Relaxed point defects in Sc2Ni (Fd-3m)

Each is one defect in a periodic cell, named by the atoms that it adds and removes. Nearby atoms may have rearranged, and its site needn't be the most stable one. Unless it was free, the lattice is the bulk crystal's, which may come from another functional.

One interstitial H atom (HNi8Sc16), relaxed in r2SCAN with the lattice free:
25
Lattice="6.0333 -0.0015 -6.0333 -6.0317 -6.0317 0 0 6.0317 -6.0317" pbc="T T T"
Sc 4.506 4.538 -9.823
Ni 0.485 0.458 -9.549
Ni 2.554 2.527 -9.549
Sc -1.497 0.726 -7.567
Sc 2.287 4.509 -7.567
Sc 0.759 -1.494 -7.539
Sc 4.506 2.254 -7.539
Sc 1.503 1.509 -6.783
Ni 3.491 -0.479 -6.523
Ni -0.479 3.491 -6.516
Ni 0.485 -3.504 -5.586
Ni -3.485 0.466 -5.579
Sc -1.497 -1.522 -5.319
Sc -4.501 -2.267 -4.563
Sc -0.753 1.481 -4.563
Sc -2.281 -4.522 -4.535
Sc 1.503 -0.739 -4.535
Sc 0.003 -3.022 -3.035
Sc -3.014 -0.006 -3.034
H 0.002 3.01 -3.034
Ni -2.548 -2.54 -2.553
Ni -0.479 -0.471 -2.553
Sc -4.501 -4.551 -2.279
Sc -3.014 -3.022 -0.019
Sc 0.002 -0.006 -0.019
